Relaxed point defects in AlTaO4 (Cmmm)

Each is one defect in a periodic cell, named by the atoms that it adds and removes. Nearby atoms may have rearranged, and its site needn't be the most stable one. Unless it was free, the lattice is the bulk crystal's, which may come from another functional.

Al in place of one Ta atom (Al14O52Ta12, charge -2), loosely relaxed in r2SCAN:
78
Lattice="-6.3797 6.4959 2.9874 3.1898 3.248 8.9623 3.1898 9.7439 0" pbc="T T T"
O -1.968 3.25 1.498
Ta 0.005 3.236 1.489
O -1.222 6.501 1.478
O 1.21 6.496 1.514
O 1.992 9.745 1.487
Ta 0.02 9.751 1.546
Al 3.275 9.737 2.94
O 0.007 1.942 2.993
O -0.006 4.555 2.985
O -3.189 5.183 3.037
Al -6.294 6.482 3.028
Al -0.084 6.504 3.038
O -3.188 7.814 3.032
O 3.185 7.798 2.978
O 0.005 8.442 3.001
Al -3.182 9.708 2.993
O 0.012 11.069 2.994
O -3.199 11.669 2.97
Al -0.007 13.036 3.008
O -3.192 14.292 2.975
Ta 3.17 6.487 4.43
Ta -3.206 12.976 4.419
O 1.969 3.247 4.481
Ta -0.005 3.262 4.488
O -5.088 6.494 4.479
Al -3.19 6.496 4.482
O -1.291 6.499 4.486
O 1.198 6.495 4.493
O 1.981 9.746 4.463
O -4.412 9.76 4.479
O -1.957 9.766 4.473
Ta 0.017 9.765 4.547
O -1.233 12.97 4.493
O 1.224 12.976 4.487
Al -0.086 6.51 5.938
O -3.19 7.809 5.928
O 0 14.923 5.934
O 0.001 4.559 5.984
O 3.18 7.803 5.967
O 0.002 8.445 5.99
Al -3.182 9.701 5.958
Al 3.194 9.743 5.966
O 0.009 11.068 5.999
O -3.201 11.667 5.97
O 3.195 11.682 5.978
Al -0.007 13.029 5.973
Ta -0.002 16.239 7.296
O 1.977 3.248 7.474
O -1.224 6.501 7.494
O 1.213 6.497 7.468
Ta 3.174 6.498 7.451
O -1.969 9.741 7.458
O 1.975 9.746 7.459
O 4.405 9.742 7.482
O -1.233 12.99 7.474
O 1.225 12.995 7.471
Ta 3.205 12.992 7.489
O -1.967 16.236 7.488
Ta 0.001 9.749 7.572
O 0 14.918 8.945
O -0.005 17.555 8.946
O 3.19 5.186 8.957
Al -0.004 6.508 8.967
O 3.186 7.807 8.962
O 0.005 8.429 8.984
Al -3.185 9.732 8.962
Al 3.187 9.745 8.974
O 0.001 11.067 8.983
O -3.198 11.68 8.956
O 3.199 11.685 8.973
Al 0.001 12.992 8.963
O 3.199 14.305 8.972
O -1.966 9.741 10.434
Ta 0 16.231 10.356
O -1.225 12.989 10.456
O 1.233 12.994 10.454
O 1.969 16.242 10.471
Ta 0.001 9.747 10.632

Ta in place of one Al atom (Al12O52Ta14, charge +2), loosely relaxed in r2SCAN:
78
Lattice="-6.3797 6.4959 2.9874 3.1898 3.248 8.9623 3.1898 9.7439 0" pbc="T T T"
O -1.962 3.262 1.489
Ta -0.005 3.35 1.532
O -1.176 6.514 1.5
O 1.242 6.5 1.482
Ta -0.1 9.738 1.517
O 1.956 9.736 1.544
O -0.006 1.949 2.964
O 0.008 4.588 3.027
O -3.188 5.186 2.972
Ta -6.377 6.498 2.986
Al 0.072 6.518 2.997
O -3.199 7.783 2.993
O 3.197 7.793 2.976
O 0.003 8.432 2.984
Al -3.227 9.708 3.007
O -0.006 11.053 2.975
O -3.185 11.642 2.988
Al 0.005 12.985 2.979
O -3.184 14.244 2.975
Al 3.192 9.739 3.067
Ta -0.001 3.194 4.495
O 1.969 3.227 4.459
Ta -3.083 6.454 4.487
O -1.182 6.5 4.479
O 1.235 6.506 4.494
O -4.424 9.744 4.477
O -1.969 9.73 4.469
Ta -0.001 9.753 4.487
O 1.97 9.757 4.498
Ta -3.175 12.918 4.507
O -1.221 12.991 4.46
O 1.222 12.991 4.478
O -1.951 16.227 4.533
O -3.179 7.799 5.942
O -0.003 4.562 5.966
Al 0.032 6.494 5.996
O 3.197 7.831 5.957
O 0.011 8.431 5.972
Al -3.189 9.72 5.957
Al 3.196 9.765 5.989
O -0.005 11.056 5.975
O -3.191 11.653 5.986
O 3.186 11.686 6.006
Al -0.026 12.994 5.952
O 0.009 14.925 5.98
O 1.956 3.258 7.414
Ta 3.182 6.576 7.444
O -1.964 9.73 7.449
O -1.214 6.495 7.469
O 1.228 6.497 7.487
Ta 0.007 9.734 7.46
O 4.429 9.741 7.469
O 1.976 9.755 7.478
Ta -3.186 12.985 7.467
O -1.229 12.978 7.453
O 1.189 12.987 7.468
Ta 3.088 13.033 7.458
O -1.963 16.26 7.487
Ta 0.007 16.291 7.455
Al -3.186 9.745 8.88
Al 3.233 9.779 8.941
O -0.001 14.898 8.919
O 3.189 5.241 8.97
Al 0.002 6.501 8.969
O 3.191 7.847 8.962
O 0.012 8.434 8.972
O 0.004 11.054 8.964
O -3.19 11.694 8.975
O 3.205 11.704 8.954
Al -0.066 12.968 8.95
O 3.195 14.299 8.975
O 0.013 17.538 8.983
O -1.949 9.748 10.402
Ta 0.106 9.749 10.435
O 1.182 12.973 10.447
Ta 0.011 16.132 10.413
O -1.236 12.988 10.465
O 1.968 16.224 10.458
